Relaxed surfaces of Si15BC16 (Cm)

Miller indices refer to the conventional cell with roughly a = 10.6 Å, b = 12.2 Å, c = 10.0 Å, beta = 90.0°. A slab's termination, or an adsorbate's site, needn't be the most stable one. Unless it was free, the lattice is the bulk crystal's, which may come from another functional.

A (100) slab (4 B, 64 C and 60 Si atoms), relaxed in r2SCAN with the first 64 atoms held:
128
Lattice="10.0546 0 0 0 12.2292 0 0 0 22.9885" pbc="T T F"
C 0.804 0.911 9.467
C 0.804 11.318 9.467
Si 2.583 1.447 9.653
C 5.719 1.542 9.69
Si 7.628 1.558 9.718
C 0.566 4.448 9.734
Si 2.478 4.548 9.688
C 5.656 4.573 9.692
Si 7.552 4.576 9.699
Si 2.478 7.681 9.688
C 5.656 7.656 9.692
Si 7.552 7.653 9.699
C 0.566 7.781 9.734
C 5.719 10.687 9.69
Si 7.628 10.671 9.718
Si 2.583 10.783 9.653
C 3.123 6.115 10.537
Si 10.031 6.115 10.492
C 3.247 0 10.61
Si 5.104 0 10.594
C 8.144 0 10.638
C 3.117 3.019 10.551
Si 5.023 3.045 10.572
C 8.304 3.1 10.622
Si 5.02 6.115 10.563
C 8.149 6.115 10.576
C 8.304 9.129 10.622
C 3.117 9.21 10.551
Si 5.023 9.184 10.572
Si 9.975 0 10.764
B 9.897 3.423 10.798
B 9.897 8.806 10.798
C 0.554 3.103 12.241
C 0.616 6.115 12.191
C 0.554 9.127 12.241
Si 2.467 3.067 12.31
C 5.65 3.055 12.342
Si 2.512 6.115 12.306
C 5.647 6.115 12.342
Si 2.467 9.162 12.31
C 5.65 9.175 12.342
Si 2.51 0 12.36
C 5.633 0 12.388
Si 7.504 0 12.402
Si 7.546 3.062 12.362
Si 7.528 6.115 12.362
Si 7.546 9.168 12.362
C 0.61 0 12.465
C 3.08 1.55 13.244
Si 4.989 1.543 13.248
C 3.146 4.587 13.206
Si 5.033 4.584 13.233
Si 10.043 4.673 13.171
C 3.146 7.642 13.206
Si 5.033 7.646 13.233
Si 10.043 7.556 13.171
C 3.08 10.68 13.244
Si 4.989 10.686 13.248
C 8.128 1.536 13.262
Si 10.003 1.604 13.261
C 8.165 4.595 13.265
C 8.165 7.634 13.265
Si 10.003 10.625 13.261
C 8.128 10.694 13.262
C 0.739 0 6.78
Si 2.449 0 7.13
C 5.774 0 7.081
C 5.758 3.056 7.098
C 5.733 6.115 7.11
C 5.758 9.174 7.098
C 0.73 3.033 7.155
C 0.7 6.115 7.239
C 0.73 9.196 7.155
Si 7.48 0 7.278
Si 2.448 3.043 7.268
Si 7.474 3.046 7.257
Si 2.419 6.115 7.304
Si 7.451 6.115 7.259
Si 2.448 9.186 7.268
Si 7.474 9.183 7.257
Si 0.118 1.432 7.739
Si 0.118 10.797 7.739
C 3.259 1.5 7.822
Si 5.138 1.52 7.826
Si 5.107 4.578 7.843
Si 5.107 7.651 7.843
C 3.259 10.73 7.822
Si 5.138 10.709 7.826
C 8.292 1.52 7.875
Si 0.051 4.541 7.893
C 3.222 4.576 7.877
C 8.238 4.581 7.872
C 8.238 7.648 7.872
Si 0.051 7.688 7.893
C 3.222 7.653 7.877
C 8.292 10.709 7.875
C 0.622 4.504 15.008
Si 2.509 4.567 15.049
C 0.622 7.725 15.008
Si 2.509 7.662 15.049
C 5.703 1.534 15.091
Si 7.595 1.526 15.112
Si 2.488 1.564 15.084
C 0.608 1.653 15.082
C 5.723 4.585 15.075
Si 7.615 4.608 15.108
C 5.723 7.644 15.075
Si 7.615 7.621 15.108
C 0.608 10.576 15.082
Si 2.488 10.665 15.084
C 5.703 10.695 15.091
Si 7.595 10.703 15.112
B 9.941 3.077 15.415
B 9.941 9.152 15.415
Si 9.946 0 15.642
C 8.42 3.067 15.63
Si 9.958 6.115 15.632
C 8.42 9.162 15.63
Si 4.871 0 15.679
Si 4.896 3.066 15.673
Si 4.889 6.115 15.664
Si 4.896 9.163 15.673
C 3.142 0 15.766
C 8.22 0 15.85
C 3.186 3.07 15.808
C 3.163 6.115 15.751
C 3.186 9.159 15.808
C 8.237 6.115 15.883

A (010) slab (4 B, 64 C and 60 Si atoms), relaxed in r2SCAN:
128
Lattice="10.0546 0 0 0.0931 10.6619 0 0 0 26.025" pbc="T T F"
C 5.886 8.918 6.883
C 3.333 10.644 6.888
Si 2.464 9.099 7.033
Si 5.051 10.479 7.036
C 8.54 10.581 7.007
C 0.742 9.078 7.07
Si 7.623 9.073 7.06
B 10.018 10.446 7.27
C 0.628 0.861 8.293
Si 2.514 0.934 8.284
C 5.715 0.925 8.314
Si 7.611 0.931 8.291
C 3.279 7.972 8.307
Si 5.175 7.952 8.283
C 8.293 7.939 8.377
Si 0.097 8.091 8.441
C 3.186 2.63 8.481
C 8.222 2.64 8.476
C 5.78 6.243 8.486
Si 4.916 2.542 8.615
Si 9.944 2.487 8.607
Si 7.497 6.324 8.651
Si 2.564 6.394 8.774
C 0.799 6.442 9.008
C 3.122 0.032 9.923
Si 5.015 0 9.921
C 8.136 0.009 9.927
Si 10.02 0.068 9.937
Si 2.565 3.525 9.926
Si 7.56 3.498 9.917
Si 5.158 5.313 9.921
Si 2.587 8.948 9.935
C 5.719 8.886 9.908
Si 7.601 8.901 9.934
C 0.675 3.47 9.973
C 5.694 3.53 9.955
Si 10.015 5.15 9.959
C 3.298 5.279 9.969
C 8.198 5.263 9.973
C 0.698 9.021 9.96
C 0.832 6.417 10.928
Si 2.625 6.241 11.45
Si 10.114 8.069 11.397
Si 2.472 0.882 11.493
C 5.648 0.888 11.466
Si 7.549 0.884 11.463
C 3.115 2.667 11.521
Si 5.023 2.659 11.514
C 8.161 2.659 11.504
C 5.746 6.201 11.513
Si 7.652 6.188 11.545
C 3.229 8.017 11.453
Si 5.123 7.999 11.453
C 8.238 7.97 11.453
C 0.558 0.841 11.619
Si 10.031 2.644 11.581
B 9.979 10.444 12.632
C 3.113 0.012 13.026
Si 5.019 0.001 12.999
Si 7.578 3.546 13.03
Si 2.501 3.587 13.04
C 5.684 3.561 13.029
C 3.159 5.343 12.999
Si 5.065 5.332 13.026
Si 2.548 8.918 12.985
C 5.73 8.892 12.996
Si 7.625 8.877 12.995
C 0.636 8.998 12.959
C 8.384 10.618 12.953
C 0.589 3.667 13.066
C 8.337 5.287 13.072
B 9.932 5.113 13.393
C 0.605 6.172 14.406
Si 10.077 7.975 14.444
C 5.7 0.87 14.512
Si 7.605 0.857 14.48
Si 2.519 6.213 14.532
C 3.162 7.998 14.504
Si 5.069 7.99 14.511
C 8.207 7.99 14.521
Si 2.579 0.91 14.575
C 8.191 2.639 14.572
C 3.182 2.686 14.572
Si 5.076 2.668 14.572
Si 10.067 2.738 14.628
C 5.695 6.219 14.559
Si 7.595 6.215 14.562
C 0.786 1.086 15.097
Si 2.54 3.618 16.089
C 5.672 3.555 16.117
Si 7.554 3.57 16.091
C 0.652 3.69 16.065
Si 5.062 5.331 16.104
C 8.183 5.34 16.098
C 3.169 5.362 16.102
Si 10.066 5.399 16.088
C 0.721 8.801 16.052
Si 7.607 8.829 16.108
Si 2.612 8.856 16.099
C 5.74 8.861 16.07
Si 10.062 10.481 16.066
C 3.345 10.61 16.056
Si 5.204 10.644 16.104
C 8.245 10.594 16.052
C 0.753 1.111 17.017
Si 2.517 1.063 17.251
Si 7.45 0.993 17.374
Si 9.991 7.818 17.418
Si 4.962 7.872 17.41
C 5.733 0.912 17.539
C 3.232 7.961 17.544
C 8.269 7.971 17.549
C 8.247 2.608 17.648
Si 0.05 2.76 17.584
C 3.233 2.641 17.718
Si 5.129 2.621 17.742
C 0.675 6.192 17.732
Si 2.561 6.265 17.741
C 5.761 6.256 17.711
Si 7.658 6.262 17.734
B 9.972 5.115 18.755
C 0.696 3.747 18.955
Si 7.576 3.742 18.965
Si 2.418 3.768 18.992
Si 5.005 5.148 18.989
C 8.494 5.25 19.018
C 5.839 3.587 19.142
C 3.286 5.313 19.137

A (110) slab (4 B, 64 C and 60 Si atoms), relaxed in r2SCAN with the first 56 atoms held:
128
Lattice="8.1123 0 0 -0.0577 10.0545 0 0 0 29.1999" pbc="T T F"
C 5.665 0.648 11.126
Si 5.729 2.545 11.212
C 5.735 5.68 11.24
Si 5.738 7.561 11.254
B 2.668 9.913 11.844
C 2.24 3.129 11.924
Si 2.262 5.036 11.922
C 2.318 8.318 11.924
C 0.546 5.722 12.246
Si 0.467 2.585 12.28
Si 0.565 7.632 12.256
C 8.064 0.804 12.492
Si 5.226 0.018 12.812
C 5.166 3.175 12.894
Si 5.17 5.063 12.917
C 5.183 8.194 12.934
C 3.428 0.574 13.143
Si 3.435 2.487 13.218
C 3.429 5.67 13.25
Si 3.436 7.566 13.261
C 6.69 0.796 13.689
Si -0.019 5.104 13.94
C 0.002 3.247 13.953
C -0.007 8.144 13.974
Si 0.065 9.975 14.069
Si 6.399 2.573 14.182
C 6.334 5.709 14.273
Si 6.329 7.618 14.303
C 2.902 3.097 14.919
Si 2.889 5.006 14.927
C 2.874 8.144 14.942
Si 2.914 10.02 14.896
Si 1.157 2.516 15.272
C 1.157 5.639 15.293
Si 1.155 7.511 15.303
C 1.237 0.617 15.351
C 5.801 3.103 15.892
Si 5.784 5.01 15.925
C 5.756 8.291 15.999
C 4.201 0.544 16.215
Si 4.085 2.455 16.246
C 4.05 5.632 16.265
Si 4.042 7.529 16.273
B 5.619 9.883 16.343
C 0.566 3.083 16.956
Si 0.563 4.992 16.955
C 0.559 8.131 16.96
Si 0.496 10.006 17.004
C 6.863 0.547 17.221
Si 6.924 2.46 17.249
C 6.936 5.644 17.265
Si 6.933 7.539 17.285
C 3.458 3.096 17.915
Si 3.465 4.993 17.936
C 3.455 8.123 17.945
Si 3.389 10.004 17.882
C 3.987 3.221 6.929
C 3.948 8.249 6.908
Si 3.861 4.947 7.106
Si 3.894 9.98 7.153
C 2.272 5.732 7.272
C 2.361 0.703 7.372
Si 2.478 2.435 7.444
Si 2.435 7.468 7.411
C 6.882 3.217 7.971
Si 5.216 2.527 8.135
Si 6.822 4.933 8.134
C 5.18 5.726 8.146
Si 5.162 7.609 8.128
C 5.316 0.634 8.175
C 6.782 8.444 8.173
B 6.712 9.973 8.363
Si 1.62 0.016 8.922
C 1.646 3.159 8.919
Si 1.649 5.049 8.869
C 1.629 8.197 8.899
C 7.969 0.634 9.205
Si 8.022 2.519 9.2
C 8.046 5.731 9.225
Si 8.014 7.614 9.24
Si 4.54 0 9.856
C 4.558 3.143 9.881
Si 4.557 5.031 9.908
C 4.559 8.165 9.899
C 2.819 5.67 10.245
Si 2.822 7.564 10.25
Si 2.831 2.484 10.277
C 2.776 0.571 10.374
Si 7.404 0.036 10.915
C 7.475 3.191 10.906
Si 7.481 5.067 10.923
C 7.476 8.209 10.958
C 1.709 0.561 18.331
Si 1.726 2.444 18.266
C 1.718 5.623 18.277
Si 1.711 7.518 18.294
C 6.374 3.098 18.938
Si 6.357 5 18.937
C 6.36 8.128 18.969
Si 6.343 10.014 18.953
C 4.636 0.576 19.242
Si 4.634 2.464 19.248
C 4.618 5.598 19.292
Si 4.628 7.486 19.272
C 1.141 3.156 19.933
B 1.109 9.991 19.947
Si 1.16 5.027 19.983
C 1.127 8.272 19.957
C 7.695 0.575 20.246
Si 7.568 2.46 20.3
C 7.547 5.66 20.288
Si 7.552 7.552 20.335
C 2.292 0.585 20.912
Si 2.35 2.353 21.006
C 4.001 3.14 21.021
Si 3.992 5.039 21.048
Si 2.342 7.425 21.036
C 4.018 8.157 21.015
Si 3.972 10.022 20.963
C 2.308 5.697 21.218
Si 6.757 9.942 21.724
Si 6.746 4.912 21.765
C 6.938 3.177 21.893
C 6.92 8.215 21.941
Si 5.352 2.392 22.031
Si 5.34 7.417 22.075
C 5.255 0.661 22.16
C 5.225 5.689 22.265

A (001) slab (4 B, 64 C and 60 Si atoms), relaxed in r2SCAN with the first 64 atoms held:
128
Lattice="8.1123 0 0 -1.1054 8.0366 0 0 0 32.1525" pbc="T T F"
Si 1.213 1.391 11.909
Si 4.099 2.361 11.934
Si 1.78 4.383 11.934
Si 4.69 5.379 11.933
Si 6.386 0.391 12.01
Si 6.991 3.373 11.951
Si -0.483 6.38 12.01
Si 2.389 7.385 11.951
C 0.05 0.058 12.534
C 2.932 1.026 12.541
C 0.617 3.044 12.541
C 3.513 4.029 12.538
C 6.425 5.058 12.577
C 4.135 7.054 12.577
C 5.814 2.082 12.694
C 1.27 6.043 12.694
B 5.677 2.416 14.288
B 1.62 5.953 14.288
Si 0.123 0.141 14.366
Si 2.972 0.968 14.416
Si 0.554 3.076 14.416
Si 3.447 3.953 14.42
Si 6.294 5.025 14.455
Si 4.121 6.92 14.455
C 4.201 2.283 15.003
C 6.863 3.289 15.012
C 1.689 4.473 15.003
C 2.323 7.248 15.012
C 1.237 1.418 15.07
C 4.56 5.23 15.074
C 6.959 6.595 15.238
C 5.585 7.792 15.238
Si 4.085 2.302 16.914
Si 6.924 3.304 16.926
Si 1.724 4.361 16.914
Si 2.33 7.31 16.926
Si 6.399 0.236 17.018
Si 1.157 1.327 16.969
Si 4.624 5.304 16.971
Si -0.638 6.371 17.018
C 2.902 0.97 17.547
C 0.566 3.007 17.547
C 5.801 1.943 17.56
C 3.458 3.966 17.566
C 6.363 4.974 17.612
C 1.135 6.011 17.56
C 4.061 6.982 17.612
C 0.002 0.003 17.691
Si 2.889 0.965 19.456
Si 5.784 1.963 19.467
Si 0.563 2.993 19.456
Si 3.465 3.974 19.464
Si 6.373 4.98 19.5
Si 1.157 5.997 19.467
Si 4.065 6.992 19.5
Si 6.988 8.015 19.548
C 1.157 1.327 20.092
C 4.05 2.3 20.092
C 6.936 3.299 20.109
C 1.726 4.326 20.092
C 4.63 5.311 20.106
C 2.323 7.321 20.109
C 6.334 0.306 20.155
C -0.559 6.316 20.155
Si 1.181 1.354 6.584
Si 6.988 3.387 6.584
Si 4.701 5.392 6.598
Si 2.403 7.384 6.584
Si 6.358 0.31 7.306
Si 4.051 2.318 7.29
Si 1.744 4.329 7.29
Si -0.56 6.341 7.306
C 0.017 0.02 7.529
C 2.893 0.986 7.471
C 5.83 2.029 7.493
C 0.583 3 7.471
C 3.522 4.04 7.488
C 6.397 5.012 7.502
C 1.216 6.052 7.493
C 4.094 7.021 7.502
Si 2.916 1.009 9.373
Si 5.848 2.049 9.444
Si 0.602 3.026 9.373
Si 3.54 4.061 9.44
Si 6.423 5.037 9.405
Si 1.233 6.072 9.444
Si 4.115 7.049 9.405
Si 0.032 0.037 9.483
C 1.199 1.376 10.024
C 4.099 2.365 10.024
C 6.994 3.372 10.048
C 1.784 4.383 10.024
C 4.695 5.385 10.041
C 2.388 7.388 10.048
C 6.39 0.374 10.083
C -0.5 6.382 10.083
Si 1.153 1.322 22.035
Si 4.047 2.291 21.952
Si 6.929 3.328 22.039
Si 1.718 4.322 21.952
Si 4.633 5.314 22.015
Si 2.353 7.317 22.039
Si 6.338 0.279 22.08
Si -0.587 6.317 22.08
C 3.442 3.948 22.48
C 2.912 0.976 22.62
C 5.763 1.976 22.632
C 0.57 3.018 22.62
C 1.172 5.979 22.632
C 6.999 8.028 22.629
C 6.35 4.984 22.681
C 4.072 6.97 22.681
B 5.558 2.221 24.227
B 1.443 5.809 24.227
Si 3.287 3.77 24.335
Si 0.05 0.057 24.525
C 4.062 2.053 24.628
C 1.48 4.304 24.628
Si 2.758 0.752 24.661
Si 0.37 2.835 24.661
Si 6.066 4.79 24.652
Si 3.918 6.662 24.652
C 6.673 3.06 24.884
C 2.122 7.027 24.884
C 4.323 4.958 25.065
C 1.134 1.301 25.172
C 6.573 6.495 25.205
C 5.538 7.397 25.205
